Relaxed point defects in Rb2PtCl4 (P4/mmm)

Each is one defect in a periodic cell, named by the atoms that it adds and removes. Nearby atoms may have rearranged, and its site needn't be the most stable one. Unless it was free, the lattice is the bulk crystal's, which may come from another functional.

One interstitial H atom (Cl32HPt8Rb16, charge +1), loosely relaxed in r2SCAN+rVV10:
57
Lattice="7.0945 7.0945 -8.657 7.0945 -7.0945 -8.657 -7.0945 7.0945 -8.657" pbc="T T T"
Cl 5.481 5.464 -21.641
Rb 7.135 3.571 -19.441
Rb 3.565 7.087 -19.438
Cl 1.642 1.655 -17.519
Pt 7.105 0.024 -17.198
Cl 5.494 1.691 -17.205
Cl 8.74 1.668 -17.2
Cl 1.659 5.473 -17.202
Cl 5.485 5.463 -17.241
Pt 0.015 7.108 -17.195
Cl 1.68 8.721 -17.203
Rb 3.515 0.044 -15.158
Rb 10.696 -0.005 -15.154
Rb -0.012 3.518 -15.155
Rb 0.041 10.699 -15.158
Rb 7.134 3.612 -15.067
Rb 3.602 7.084 -15.066
Cl 1.659 -1.607 -12.982
Cl 5.442 -1.589 -13.014
Cl 8.75 -1.61 -13.013
Pt 0.011 0.019 -12.997
Pt 7.106 0.024 -13.027
Cl -1.637 1.645 -12.977
Cl 8.772 1.635 -13.021
Cl 1.636 1.667 -12.976
Cl 5.46 1.657 -13.025
Cl 1.628 5.441 -13.018
Cl -1.617 5.464 -13.022
Pt 0.017 7.109 -13.038
Cl -1.592 8.777 -13.02
Cl 1.649 8.755 -13.019
Cl 5.488 5.479 -12.702
Rb 7.087 -3.281 -10.781
Rb 3.558 0.045 -10.783
Rb 7.13 3.315 -10.786
Rb -0.013 3.562 -10.78
Rb -3.282 7.139 -10.786
Rb 3.309 7.092 -10.782
Cl 5.47 -5.456 -8.868
Cl -5.439 5.48 -8.869
Cl 5.484 5.468 -8.872
Cl 1.663 -1.609 -8.586
Pt 0.016 0.018 -8.572
Cl -1.632 1.643 -8.579
Cl 1.64 1.667 -8.582
Cl 5.443 -1.597 -8.547
Cl 5.467 1.649 -8.549
Cl -1.622 5.473 -8.55
Cl 1.621 5.451 -8.545
Rb 3.523 0.042 -6.412
Rb -0.014 3.532 -6.409
Cl 1.658 -1.596 -4.046
Cl -1.628 1.65 -4.045
Cl 1.641 1.671 -4.048
Pt 0.017 0.028 -3.872
H 0.014 0.017 -2.13
Pt 0.018 0.013 -0.386

One interstitial H atom (Cl32HPt8Rb16, charge -1), loosely relaxed in r2SCAN+rVV10:
57
Lattice="7.0945 7.0945 -8.657 7.0945 -7.0945 -8.657 -7.0945 7.0945 -8.657" pbc="T T T"
Cl 5.457 5.463 -21.577
Cl 8.728 5.454 -21.628
Rb 7.116 3.53 -19.446
Rb 3.533 7.138 -19.448
Cl 1.611 12.571 -17.593
Pt 7.097 0.002 -17.293
Cl 8.778 1.605 -17.304
Cl 5.527 1.682 -17.27
Cl 1.691 5.54 -17.273
Cl 5.457 5.465 -17.269
Cl 8.73 5.455 -17.265
Pt 0.002 7.097 -17.296
Cl 1.593 8.786 -17.307
Cl 2.278 2.267 -17.144
Rb 10.715 -0.048 -15.216
Rb 3.476 0.054 -15.218
Rb 0.073 3.474 -15.218
Rb -0.068 10.714 -15.217
Rb 7.109 3.517 -15.118
Rb 3.518 7.133 -15.118
Cl 5.476 -1.654 -12.951
Cl 8.761 -1.606 -12.983
Pt 7.095 0.003 -12.972
Cl -1.631 1.643 -12.97
Cl 5.429 1.612 -12.986
Cl 1.62 5.437 -12.99
Cl -1.644 5.465 -12.954
Cl 5.454 5.465 -13.014
Pt 0.003 7.095 -12.971
Cl 1.648 8.725 -12.95
Cl -1.614 8.753 -12.987
Pt 0.001 0.001 -12.935
Cl 1.64 1.634 -12.918
Cl 8.714 1.66 -12.948
Cl 8.734 5.452 -12.921
Rb 3.567 -0.041 -10.792
Rb -0.018 3.569 -10.79
Rb 7.338 -3.575 -10.727
Rb 6.857 3.582 -10.729
Rb 3.578 6.879 -10.728
Rb -3.575 7.316 -10.725
Cl 5.486 -5.471 -8.938
Cl 5.506 -1.686 -8.648
Pt 0.003 0.003 -8.608
Cl -1.63 1.645 -8.61
Cl 1.643 1.635 -8.612
Cl 5.409 1.561 -8.619
Cl 1.574 5.418 -8.615
Cl -1.678 5.496 -8.648
Cl 4.829 4.841 -8.484
Rb 3.582 -0.031 -6.461
Rb -0.009 3.585 -6.462
Cl 1.649 1.641 -4.357
Cl -1.632 1.652 -4.264
Pt 0.005 0.005 -4.239
H 0.009 0.011 -2.171
Pt 0 0.001 -0.61

One interstitial H atom (Cl32HPt8Rb16, charge -3), relaxed in r2SCAN+rVV10:
57
Lattice="7.0945 7.0945 -8.657 7.0945 -7.0945 -8.657 -7.0945 7.0945 -8.657" pbc="T T T"
Cl 5.43 5.441 -21.571
Cl 8.757 5.428 -21.63
Rb 7.116 3.511 -19.472
Rb 3.525 7.141 -19.469
Cl 1.613 12.572 -17.563
Pt 7.095 0.004 -17.266
Cl 8.779 1.601 -17.279
Cl 5.438 5.448 -17.303
Cl 8.754 5.433 -17.302
Cl 1.706 5.543 -17.275
Pt 0.005 7.097 -17.295
Cl 1.597 8.799 -17.307
Cl 5.53 1.686 -17.25
Cl 2.302 2.287 -17.146
Rb 10.75 -0.061 -15.213
Rb 3.452 0.062 -15.207
Rb 0.091 3.48 -15.201
Rb -0.088 10.721 -15.21
Rb 7.108 3.596 -15.071
Rb 3.57 7.137 -15.082
Cl 5.457 -1.662 -12.977
Cl 8.779 -1.619 -13.004
Pt 7.098 0.002 -12.995
Cl 5.418 1.623 -13
Cl -1.658 1.669 -12.972
Cl 8.741 1.663 -12.98
Cl 5.317 5.349 -13.02
Cl -1.67 5.446 -12.965
Cl 1.655 5.428 -13
Pt 0.002 7.099 -12.979
Cl -1.65 8.772 -13.001
Cl 1.673 8.754 -12.969
Pt 0.002 0.002 -12.939
Cl 1.671 1.656 -12.913
H 7.088 7.092 -10.904
Rb 7.338 -3.619 -10.763
Rb 3.576 -0.044 -10.811
Rb -0.013 3.589 -10.816
Rb 6.86 3.63 -10.766
Rb 3.613 6.889 -10.761
Rb -3.607 7.31 -10.761
Cl 5.485 -5.465 -8.905
Cl 5.507 -1.698 -8.646
Pt 0.003 0.002 -8.641
Cl 5.4 1.557 -8.623
Cl -1.652 1.666 -8.647
Cl 1.662 1.652 -8.648
Cl 1.567 5.417 -8.594
Cl -1.682 5.499 -8.626
Cl 4.786 4.801 -8.502
Rb 3.53 -0.031 -6.425
Rb -0.009 3.505 -6.416
Cl 1.778 1.751 -4.361
Cl 1.722 -1.71 -4.204
Cl -1.717 1.719 -4.201
Pt 0 0.002 -4.06
Pt 0.002 0.007 -0.604

One interstitial H atom (Cl32HPt8Rb16, charge -2, atomic moments summing to 0.9 μB), loosely relaxed in r2SCAN+rVV10:
57
Lattice="7.0945 7.0945 -8.657 7.0945 -7.0945 -8.657 -7.0945 7.0945 -8.657" pbc="T T T"
Cl 5.459 5.462 -21.564
Cl 8.727 5.454 -21.614
Rb 7.117 3.476 -19.459
Rb 3.497 7.139 -19.461
Cl 1.614 12.573 -17.538
Pt 7.098 0.002 -17.27
Cl 8.782 1.6 -17.281
Cl 1.69 5.544 -17.273
Cl 5.458 5.464 -17.33
Cl 8.73 5.454 -17.325
Pt 0.001 7.098 -17.294
Cl 1.587 8.79 -17.305
Cl 5.532 1.683 -17.249
Cl 2.327 2.319 -17.143
Rb 10.736 -0.063 -15.225
Rb 3.456 0.07 -15.227
Rb 0.087 3.474 -15.225
Rb -0.081 10.718 -15.224
Rb 7.112 3.596 -15.079
Rb 3.581 7.134 -15.087
Cl 5.475 -1.649 -12.976
Cl 8.757 -1.607 -12.998
Pt 7.095 0.002 -12.992
Cl -1.63 1.645 -12.956
Cl 5.436 1.614 -12.999
Cl 8.716 1.655 -12.973
Cl 5.324 5.346 -13.026
Cl 1.634 5.442 -13.006
Cl -1.65 5.462 -12.977
Pt 0.002 7.095 -12.993
Cl 1.654 8.729 -12.974
Cl -1.628 8.751 -13.004
Pt 0.002 0.002 -12.925
Cl 1.639 1.637 -12.907
Rb 7.339 -3.645 -10.754
Rb 3.602 -0.039 -10.805
Rb -0.017 3.624 -10.803
Rb 6.857 3.653 -10.755
Rb 3.633 6.881 -10.75
Rb -3.627 7.314 -10.75
Cl 5.486 -5.473 -8.881
Pt 0.002 0.002 -8.674
Cl -1.63 1.646 -8.668
Cl 1.641 1.636 -8.674
Cl 5.51 -1.689 -8.648
Cl 5.408 1.559 -8.619
Cl 1.57 5.416 -8.593
Cl -1.681 5.499 -8.625
Cl 4.78 4.788 -8.483
Rb 3.519 -0.031 -6.43
Rb -0.011 3.506 -6.423
Cl 1.775 1.755 -4.368
Cl 1.724 -1.716 -4.202
Cl -1.718 1.724 -4.2
Pt 0.002 0.003 -4.053
H 0.005 0.006 -2.227
Pt 0.001 0.001 -0.587

One interstitial H atom (Cl32HPt8Rb16, atomic moments summing to 0.9 μB), loosely relaxed in r2SCAN+rVV10:
57
Lattice="7.0945 7.0945 -8.657 7.0945 -7.0945 -8.657 -7.0945 7.0945 -8.657" pbc="T T T"
Cl 5.457 5.462 -21.628
Cl 8.729 5.455 -21.637
Rb 7.097 3.539 -19.459
Rb 3.542 7.114 -19.459
Cl 1.795 1.786 -17.352
Pt 7.097 0.003 -17.253
Cl 8.733 1.644 -17.265
Cl 5.458 5.462 -17.269
Cl 8.73 5.456 -17.268
Cl 1.635 8.741 -17.267
Cl 5.481 1.659 -17.248
Cl 1.665 5.491 -17.249
Pt 0.002 7.098 -17.249
Rb 3.487 -0.009 -15.202
Rb 10.706 0.015 -15.202
Rb 0.008 3.485 -15.205
Rb -0.002 10.709 -15.205
Rb 7.096 3.56 -15.101
Rb 3.563 7.113 -15.101
Cl 5.46 -1.636 -13.002
Cl 8.76 -1.608 -13.021
Pt 0.001 0.002 -12.979
Pt 7.096 0.003 -13.013
Cl -1.631 1.643 -12.98
Cl 1.64 1.636 -12.971
Cl 5.433 1.616 -13.021
Cl 8.733 1.643 -13
Cl 1.622 5.438 -13.027
Cl -1.629 5.452 -13.007
Pt 0.003 7.096 -13.017
Cl 1.634 8.741 -13.006
Cl -1.615 8.754 -13.027
Cl 5.456 5.463 -12.853
Cl 8.731 5.456 -12.829
Rb 7.179 -3.425 -10.787
Rb 3.557 -0.015 -10.802
Rb 7.015 3.434 -10.787
Rb 0.002 3.561 -10.802
Rb 3.429 7.032 -10.788
Rb -3.423 7.163 -10.788
Cl 5.436 -5.423 -8.939
Cl -5.43 5.43 -8.938
Cl 5.307 5.318 -8.694
Cl 5.464 -1.64 -8.609
Pt 0.002 0.002 -8.608
Cl -1.631 1.644 -8.612
Cl 1.641 1.637 -8.612
Cl 5.433 1.61 -8.594
Cl 1.62 5.441 -8.591
Cl -1.633 5.456 -8.609
Rb 3.537 -0.012 -6.445
Rb 0.004 3.54 -6.443
Cl -1.631 1.646 -4.171
Cl 1.644 1.638 -4.195
Pt 0.003 0.003 -4.047
H 0.004 0.005 -2.119
Pt 0.004 0.005 -0.498
